Relaxed structures: amorphous Ga30Ge25As15Se30

A learned potential made each cell by melting and quenching, and DFT then relaxed it at 0 K.

A cell of the glass, with its volume free (As15Ga29Ge24Se29), relaxed in r2SCAN+rVV10:
97
Lattice="13.3712 0 0 0 13.3712 0 0 0 13.3712" pbc="T T T"
Se 8.429 3.793 0.136
Se 3.844 3.351 0.177
Ga 10.377 8.549 0.173
Ga 2.687 1.196 0.328
Ga 2.305 5.214 0.317
Se 3.313 7.385 0.305
Ge 3.77 10.865 0.657
Ge 4.674 13.169 0.671
Ge 9.753 0.029 0.837
Se 12.051 12.791 0.81
Se 11.765 6.782 1.08
Se 0.326 9.477 1.317
As 6.39 5.498 1.501
Ge 5.746 9.706 1.645
Se 9.712 9.961 1.92
Ge 5.005 7.375 2.111
Ga 11.923 10.807 2.143
Ge 1.807 11.094 2.115
Ge 1.475 0.228 2.23
Ge 12.533 3.489 2.247
Ga 4.866 3.862 2.43
Se 0.981 5.188 2.354
Ga 8.395 4.637 2.645
Ga 10.77 5.155 2.846
As 5.412 13.239 3.055
Ge 9.471 0.432 3.264
Ge 0.084 1.664 3.631
Ga 2.937 4.477 3.749
Ga 6.376 10.918 3.659
Ge 6.005 2.144 3.812
Ge 8.408 2.519 3.98
Se 3.446 7.186 4.025
As 3.164 13.182 4.068
As 2.868 10.78 4.323
Ga 11.581 0.431 4.501
Se 12.189 11.416 4.627
Se 8.37 12.089 4.617
Se 0.456 8.323 4.696
Se 10.004 8.199 4.856
As 1.704 2.761 5.132
As 11.83 5.072 5.259
Se 6.943 6.05 5.279
Ga 5.144 7.76 5.624
Ga 10.053 10.545 5.579
Se 6.28 9.82 5.775
Ga 0.945 10.334 5.854
Ga 12.093 7.42 5.971
As 5.426 1.89 6.181
Ge 3.028 0.894 6.35
Ge 8.985 2.621 6.469
Ga 0.444 4.226 6.628
Ga 8.739 7.053 6.595
Se 10.651 0.795 6.762
As 4.159 3.901 6.785
As 10.045 4.862 6.886
As 1.486 6.371 7.3
Ga 5.934 5.381 7.39
As 1.15 0.02 8.036
Ge 9.909 10.45 8.002
Ga 7.147 2.068 8.082
Se 4.768 7.416 8.075
As 12.8 7.327 8.347
Ge 0.798 10.958 8.317
As 4.587 11.431 8.3
Ga 12.357 0.969 8.547
Ge 8.473 8.518 8.547
Se 8.171 12.077 8.641
Se 13.097 3.299 8.849
Ga 11.587 5.238 8.794
Ga 6.482 9.977 8.99
Se 7.468 4.88 9.101
Ge 3.613 3.472 9.188
Ge 2.955 5.974 9.278
As 2.815 9.973 9.312
Ga 11.939 10.692 9.414
Ga 2.685 1.088 9.841
Ge 5.955 3.198 9.989
Ge 4.627 12.918 10.381
Se 11.738 12.919 10.495
Ga 9.628 7.772 10.576
Ga 9.333 12.907 10.599
Se 9.312 1.967 10.665
Se 10.346 5.378 10.861
Ge 2.078 7.577 11.052
Se 5.603 9.411 11.255
Se 11.586 9.035 11.378
Ge 3.648 10.952 11.515
Se 0.969 5.322 11.638
Se 1.377 0.746 11.791
Ga 7.164 2.373 11.924
Ge 6.323 0.115 12.263
Ga 12.072 5.339 12.55
Se 8.318 7.635 12.683
As 8.308 12.04 12.658
Ga 10.068 2.136 13.026
Ga 7.21 9.783 13.056
Se 12.386 2.963 13.201

A cell of the glass, with its volume free (As15Ga31Ge26Se31), relaxed in r2SCAN+rVV10:
103
Lattice="13.6601 0 0 0 13.6601 0 0 0 13.6601" pbc="T T T"
As 0.006 6.6 0.294
Ge 5.666 9.842 0.427
Ge 0.3 4.105 0.583
Ge 13.612 13.363 0.615
Se 6.006 7.466 0.822
Ge 5.683 2.912 0.915
Ge 8.052 3.778 0.917
As 11.63 3.351 1.128
Ge 13.16 10.931 1.225
As 2.054 7.579 1.271
Ge 8.224 0.458 1.487
Ge 1.842 10.023 1.542
Ga 5.046 0.619 1.634
As 8.859 5.965 1.765
Ga 4.311 4.75 1.899
Ge 11.208 9.284 1.888
Ga 12.318 1.201 2.088
Ge 12.168 6.975 2.24
Se 10.44 13.205 2.234
Se 2.676 1.123 2.318
Ga 1.347 3.145 2.624
Ge 5.637 10.748 2.699
Ge 10.842 4.959 2.917
Se 8.424 2.49 3.045
As 6.515 13.015 3.149
Se 6.103 5.633 3.524
Ge 3.299 10.569 3.541
Ga 1.975 6.915 3.612
Se 2.727 4.659 3.941
Ga 9.577 9.351 3.858
Se 13.374 2.066 4.154
Se 6.996 9.448 4.226
Se 13.18 11.772 4.208
Se 13.396 7.642 4.29
Ga 11.042 12.791 4.537
Ga 6.774 3.566 4.595
Ga 0.834 0.004 4.948
Ga 5.61 7.523 4.96
Se 3.322 8.506 4.963
Ge 3.097 12.652 4.968
Se 9.679 7.224 5.062
Ga 5.373 13.631 5.213
Ge 10.669 3.528 5.344
Se 4.851 2.372 5.411
Se 9.672 11.107 5.514
Se 10.49 0.924 6.058
Ga 11.851 6.881 6.164
As 8.381 4.104 6.272
Se 6.714 12.581 6.97
Ga 8.331 6.453 7.08
Se 2.721 11.605 7.152
Se 6.122 7.376 7.304
Ga 0.745 13.335 7.354
As 11.558 4.85 7.464
Ga 8.626 0.544 7.622
Ga 10.883 10.467 7.577
Se 2.375 6.38 7.686
Se 12.484 8.668 7.685
Ga 5.273 3.226 7.811
Ge 7.669 2.724 8.199
Ga 4.627 12.698 8.266
Ge 0.307 4.611 8.504
Ga 4.465 5.519 8.624
As 12.359 12.231 8.583
Se 8.848 10.207 8.732
Ge 9.853 6.086 8.925
As 4.122 1.317 9.013
Ge 1.667 0.861 9.311
As 10.419 13.516 9.371
Se 1.507 9.579 9.516
Ga 11.484 7.672 9.798
Ga 8.777 4.088 9.892
Ga 1.812 7.258 9.941
Se 5.202 11.102 9.98
As 0.195 2.504 10.32
Se 13.333 6.135 10.459
As 6.016 1.367 10.56
Ga 9.737 11.474 10.559
Ga 11.742 1.389 10.777
Se 7.151 8.479 10.895
Ga 13.196 11.85 10.934
As 3.147 3.899 11.05
Ga 3.037 10.556 10.992
Se 1.768 12.815 11.043
Ge 3.72 6.307 11.139
Se 10.581 3.437 11.442
Se 6.865 4.727 11.373
Ge 11.085 9.544 11.46
Ga 5.753 12.856 11.631
Ge 5.178 3.061 12.141
Se 8.159 12.311 12.275
Ge 1.435 2.796 12.447
Ga 7.442 6.81 12.504
Se 13.315 9.917 12.482
Se 11.872 13.283 12.507
Ga 7.598 10.011 12.674
As 9.789 6.536 13.206
Ga 2.126 0.555 13.392
Ge 3.442 10.611 13.417
Ge 9.763 2.3 13.475
As 9.797 8.975 13.514
Ge 4.215 12.929 13.48
Ga 3.91 6.372 13.658

A cell of the glass, with its volume free (As15Ga29Ge24Se29), relaxed in r2SCAN+rVV10:
97
Lattice="13.2726 0 0 0 13.2726 0 0 0 13.2726" pbc="T T T"
Se 1.719 8.501 0.104
Ga 3.538 2.076 0.19
Ge 4.09 7.992 0.28
Se 13.101 11.336 0.964
As 7.452 9.806 1.096
Ge 9.115 4.269 1.239
Se 3.73 11.51 1.206
Ge 8.422 12.096 1.34
Ga 6.858 0.799 1.353
Ge 4.01 5.867 1.482
Ga 0.236 0.346 1.552
Se 7.608 6.324 1.576
Se 11.187 8.472 1.604
Se 0.245 5.302 1.729
Ge 5.083 9.67 1.77
Se 11.437 1.575 2.043
Ga 1.775 10.305 1.989
Ga 8.871 8.207 2.3
Se 7.475 2.936 2.595
Ge 3.564 1.561 2.659
Ga 12.351 3.58 3.022
Ge 2.226 5.899 3.128
Ga 12.015 6.679 3.086
Ga 5.79 6.232 3.238
As 5.384 0.088 3.285
Se 1.751 0.06 3.46
Se 10.328 4.818 3.454
As 9.397 11.913 3.609
As 1.162 8.771 3.774
Ge 2.905 3.607 3.851
As 5.175 8.7 4.053
Ga 10.356 0.825 4.154
Se 8.839 8.43 4.677
As 0.644 3.254 4.845
Ge 8.468 2.389 4.856
Ga 10.504 10.317 5.202
As 6.524 0.967 5.387
Ge 3.019 8.506 5.36
Ga 7.7 12.081 5.373
Ge 5.904 5.329 5.527
Ge 12.138 6.904 5.528
Ga 0.895 0.978 5.648
Ge 12.793 9.325 5.601
Se 12.149 12.996 5.555
Ga 2.793 6.067 5.783
As 6.125 10.181 5.822
As 3.971 3.908 6.034
Ga 9.758 6.521 6.018
Ge 8.192 4.584 6.225
As 0.474 5.213 6.34
Ge 4.145 11.894 6.398
Se 9.374 11.656 7.253
Ge 3.002 9.908 7.387
Ge 5.425 6.733 7.519
Se 2.139 0.56 7.578
Se 10.883 2.632 7.604
Ga 11.075 0.178 7.698
Ga 6.905 8.655 7.71
Ge 0.556 9.96 7.723
Ga 6.602 1.411 7.94
Se 9.362 8.226 7.956
Ga 12.736 4.165 8.394
Se 5.272 12.529 8.569
As 8.126 4.524 8.759
Ga 0.898 12.121 8.828
Ga 3.862 8.129 8.895
As 4.719 2.665 9.073
Ge 5.716 4.875 9.079
Ga 6.626 10.633 9.083
Ga 13.131 8.188 9.257
Ge 9.47 6.446 9.55
Ge 11.864 6.094 9.582
Se 1.942 6.803 9.585
Ga 9.611 2.84 9.781
Se 1.146 3.145 9.821
Se 12.101 13.001 9.854
Se 8.187 0.9 10.115
Se 2.356 11.656 10.721
Ga 12.736 1.857 11.048
Ga 6.18 2.179 10.99
Se 7.862 11.052 11
Se 12.11 9.61 11.099
Ga 1.46 5.19 11.449
Ge 5.363 5.422 11.417
As 5.222 7.918 11.372
As 12.335 5.517 11.932
Se 9.09 7.189 11.85
As 10.725 2.901 11.952
Ga 7.385 8.989 11.999
Ga 0.89 10.459 12.076
Se 7.162 4.036 12.251
Ga 11.516 7.719 12.509
Se 5.306 0.585 12.608
Ge 9.034 1.147 12.576
Ge 3.51 4.488 12.748
Se 1.081 1.628 13.014
Se 10.185 12.343 13.052

A cell of the glass, with its volume free (As15Ga31Ge26Se31), relaxed in r2SCAN+rVV10:
103
Lattice="13.6186 0 0 0 13.6186 0 0 0 13.6186" pbc="T T T"
Se 8.144 2.899 0.056
Se 11.266 11.077 0.075
Ga 7.742 11.575 0.432
Ge 4.036 5.011 0.474
Ge 6.205 6.402 0.578
Ga 1.981 0.109 0.908
Ga 11.228 13.479 1.035
As 8.528 9.322 1.171
Ge 5.898 2.159 1.268
Ge 1.696 4.152 1.323
Ge 5.479 11.965 1.347
Se 8.831 13.479 1.468
Ga 7.695 4.79 1.616
Ga 2.197 9.875 1.711
Ge 11.51 4.134 1.759
Ge 9.85 5.894 1.946
Ge 6.408 8.311 2.134
Se 0.887 11.962 2.161
Se 2.209 1.951 2.438
Ge 4.544 9.981 2.401
Se 13.581 4.998 2.698
Se 5.49 0.183 2.938
As 5.765 4.009 2.918
Se 1.059 8.271 3.179
As 11.959 0.564 3.395
Ge 9.268 9.48 3.533
Se 11.501 10.541 3.547
Ga 10.827 2.739 3.621
Ga 7.79 13.498 3.655
Se 4.198 6.643 4.073
Ge 9.864 7.042 4.106
Ga 0.442 1.457 4.331
Ga 6.425 7.572 4.556
As 8.752 1.892 4.673
As 3.951 10.656 4.724
As 7.893 11.257 4.727
Ga 13.01 9.074 4.803
Ge 7.077 3.669 4.88
Ga 2.821 8.485 4.944
Ga 11.485 12.487 5.14
Se 3.277 3.38 5.44
Ge 8.064 5.949 5.387
As 11.901 6.879 5.422
Ge 11.428 4.158 5.596
Ge 6.07 9.804 5.628
Se 1.715 13.527 5.67
As 5.175 0.422 6.245
Se 13.41 3.053 6.222
Ga 3.673 5.557 6.22
Ge 9.458 11.915 6.468
Ga 13.364 12.335 6.62
Se 0.304 10.006 6.773
Ge 6.129 2.569 6.853
Se 2.01 7.2 6.919
Ga 3.085 1.537 7.038
Ge 8.545 2.002 7.165
Ga 10.749 7.719 7.421
Ga 10.079 3.912 7.616
Se 9.263 9.726 7.6
Se 8.856 6.091 7.782
Se 5.401 6.226 7.794
As 3.545 10.395 7.966
As 5.989 10.393 8.079
Ge 6.249 12.865 8.08
As 8.741 13.405 8.31
Ga 3.64 7.968 8.729
Ga 13.561 3.478 8.841
Ga 5.496 3.927 8.787
Se 12.812 12.891 8.978
Ge 1.989 2.111 9.159
Se 11.899 8.448 9.439
As 11.224 3.142 9.578
Se 0.518 5.854 9.568
Se 7.446 3.126 9.932
Ge 3.17 11.903 9.87
Ga 1.326 13.52 9.884
Se 5.067 13.417 10.074
Ga 10.793 0.506 10.199
As 3.598 3.528 10.327
Ga 9.738 9.279 10.369
Ga 7.192 9.992 10.637
Ga 12.22 6.586 10.985
Ga 4.442 7.539 11.062
Ge 8.995 6.783 11.244
Ge 10.624 4.805 11.276
Ga 1.936 5.021 11.251
Ge 10.388 11.619 11.298
As 6.542 6.308 11.779
Se 8.021 12.219 11.756
Ga 6.6 3.799 12.013
Ga 3.367 10.986 12.061
Se 5.254 9.535 12.339
Se 0.477 0.06 12.469
Ge 11.736 1.076 12.572
As 4.373 2.909 12.678
Se 2.791 6.686 12.733
Se 0.736 3.517 12.794
Se 1.451 9.696 12.935
Ga 11.799 3.544 13.038
Se 12.319 7.642 13.203
Se 3.997 13.051 13.363
Ge 9.944 7.321 13.549
Ga 13.586 11.487 13.51

A cell of the glass, with its volume free (As15Ga29Ge24Se29), relaxed in r2SCAN+rVV10:
97
Lattice="13.3701 0 0 0 13.3701 0 0 0 13.3701" pbc="T T T"
Ge 0.393 7.448 0.136
Ge 2.09 9.455 0.651
Se 2.408 5.687 0.804
Ga 2.829 0.099 0.886
Ga 10.393 7.033 0.991
Se 1.455 2.124 1.13
Ga 11.382 10.554 1.221
Ge 9.135 0.374 1.326
Se 10.797 2.094 1.527
Ga 12.812 0.785 1.621
Ge 6.611 7.079 1.584
Ge 6.478 4.539 1.935
As 12.497 6.157 1.885
Se 6.878 10.743 1.902
Ga 5.737 12.881 1.918
Ga 9.278 11.451 2.094
Se 8.735 7.928 2.647
Se 7.328 1.19 2.79
Se 4.598 8.2 2.808
Ga 3.177 6.232 3.024
Se 13.027 9.855 3.025
Se 3.456 12.483 3.052
As 4.097 3.993 3.362
Ge 1.942 2.838 3.473
Ga 0.201 4.556 3.603
Se 8.23 4.33 3.796
Ga 12.499 7.571 3.88
As 13.065 0.107 3.951
Ga 2.042 0.614 4.504
Ga 9.037 0.618 4.53
Se 11.444 3.97 4.491
Ga 8.986 6.489 4.635
Ga 12.013 11.402 4.574
Se 9.549 11.513 4.554
Ga 11.267 1.588 4.667
Se 1.34 6.543 4.701
Ga 4.637 8.858 5.203
Ge 4.762 4.102 5.672
As 10.931 7.363 5.783
Se 2.581 10.144 5.792
Se 6.161 10.63 5.781
Ga 7.106 3.54 5.864
Ge 4.92 6.631 6.242
Se 7.544 1.2 6.384
Se 7.338 7.091 6.587
As 3.012 0.349 6.749
Se 12.273 10.606 6.83
Ge 11.812 5.219 6.865
Ga 8.888 9.817 7.03
Se 11.7 1.408 7.138
Ga 4.274 11.478 7.053
As 1.339 3.642 7.292
Ge 3.592 2.706 7.35
Ga 0.968 9.316 7.439
Ge 7.577 4.979 7.823
Ge 13.318 7.118 7.812
Ga 9.402 1.127 8.024
Ga 12.411 12.664 8.131
Ge 1.925 5.755 8.466
Ge 9.14 12.116 8.458
As 4.197 6.807 8.577
As 1.368 0.025 8.663
As 9.85 5.113 8.662
Ge 0.869 2.372 9.393
Ge 4.741 11.4 9.436
Ge 5.627 5.007 9.485
Ga 4.327 2.898 9.672
Ge 9.742 2.886 9.685
Se 8.354 8.787 9.719
Ge 6.974 12.433 9.659
Se 6.413 1.6 9.819
Ga 4.024 9.089 9.833
Se 1.628 9.751 9.778
As 11.12 11.658 9.947
Se 12.344 7.595 10.092
Ga 9.934 7.024 10.201
Ga 2.517 11.991 10.398
As 11.98 2.399 10.731
Ge 2.051 5.227 10.824
As 2.443 2.825 11.232
Ge 8.04 2.53 11.426
Ge 11.171 0.089 11.554
Ge 13.232 5.825 11.68
Se 6.042 5.929 11.712
Ge 8.701 9.79 11.972
Se 7.312 11.955 11.961
Ga 3.689 6.352 12.242
Ga 8.852 0.459 12.354
Se 9.26 6.186 12.44
Se 4.041 8.807 12.378
As 12.09 3.906 12.599
As 1.633 11.813 12.809
Ga 7.626 4.371 13.038
Se 11.506 8.765 13.04
Ga 6.673 8.902 13.201
Se 4.942 0.634 13.347
As 12.652 12.417 13.306

A cell of the glass, with its volume free (As15Ga31Ge26Se31), relaxed in r2SCAN+rVV10:
103
Lattice="13.612 0 0 0 13.612 0 0 0 13.612" pbc="T T T"
Se 6.894 3.119 0.254
Ga 4.487 3.483 0.445
Se 8.596 6.436 0.383
Se 5.591 12.712 0.437
Se 11.502 9.394 0.675
Ga 10.991 6.893 0.751
Se 2.667 10.746 0.924
Se 1.815 0.937 1.401
Se 2.819 6.95 1.736
Ge 11.682 2.72 1.765
As 13.336 4.578 2.088
Se 7.783 9.298 2.147
Se 9.348 12.643 2.098
Ga 7.081 11.667 2.292
Ge 3.358 2.549 2.442
Ga 10.012 10.269 2.375
Ga 2.039 12.347 2.53
Ga 7.539 2.973 2.597
Se 13.159 12.247 2.646
Ga 13.199 1.073 2.716
Se 6.517 5.333 3.032
Ge 11.68 6.203 3.038
Ge 9.901 2.819 3.388
Se 6.554 0.933 3.547
Ga 1.569 3.804 3.464
Ga 4.258 6.238 3.498
Se 0.775 9.102 4.205
Ga 4.325 1.518 4.51
Ge 10.341 4.843 4.585
Se 4.426 8.454 4.554
Ga 12.879 10.926 4.639
Se 3.189 12.739 4.641
As 10.414 0.843 4.739
Se 10.689 9.868 4.681
Se 6.661 11.467 4.67
Ga 12.332 7.796 4.751
Se 0.3 2.054 4.853
Ga 8.054 5.622 4.865
Se 2.979 4.914 5.115
Ga 8.112 0.873 5.463
Ga 6.434 9.26 5.677
Ga 1.32 0.109 5.869
Se 7.362 3.279 6.136
Ga 3.1 7.168 6.278
Se 8.134 7.578 6.292
Ga 1.085 8.437 6.653
Se 13.343 12.081 6.714
As 11.434 1.67 6.826
Ge 5.114 2.225 6.927
Ge 11.009 4.161 6.914
As 12.443 7.61 7.243
As 7.988 13.03 7.375
Ge 1.752 10.636 7.502
Se 2.567 0.731 7.816
Ge 4.751 6.193 7.798
Ge 4.132 11.964 7.904
Ge 8.711 4.187 8.011
Se 5.939 9.913 7.958
Ge 12.942 5.362 8.148
As 3.948 3.909 8.326
Ga 7.162 6.106 8.296
As 9.85 0.594 8.443
Ge 5.912 0.292 8.455
Se 10.166 10.185 8.494
Ge 7.863 9.51 9.532
Se 3.588 7.48 9.615
Ga 10.883 12.257 9.662
Ge 1.261 0.458 9.808
Ge 8.898 2.442 9.758
Ga 1.415 6.085 9.828
Se 9.722 6.745 9.897
As 1.212 10.304 9.909
Se 13.561 2.38 10.013
Ga 11.106 8.739 10.312
Ge 13.328 12.222 10.286
Ge 5.299 3.591 10.362
Ge 11.678 5.283 10.362
Ge 13.554 8.149 10.38
As 3.571 11.466 10.429
As 6.726 1.57 10.502
As 6.569 5.655 10.747
Se 7.512 11.775 10.67
As 3.175 0.081 11.351
Ge 10.193 3.562 11.487
Ga 4.822 7.035 11.7
Ga 8.693 5.406 11.841
Ge 9.782 12.04 11.837
As 3.524 2.877 11.858
As 2.121 4.875 12.016
Ga 5.561 11.213 12.053
Ga 13.198 1.643 12.348
Ge 10.037 9.685 12.346
Ge 12.48 5.927 12.641
Se 0.532 7.725 12.682
As 13.139 12.757 12.685
Ga 7.146 0.812 13.022
Se 5.655 8.983 12.961
Ga 1.882 12.489 13.079
Ge 10.96 2 13.169
Ga 0.216 3.895 13.236
Ga 8.045 8.741 13.389
Ga 9.399 0.151 13.472
Ge 3.836 5.794 13.547
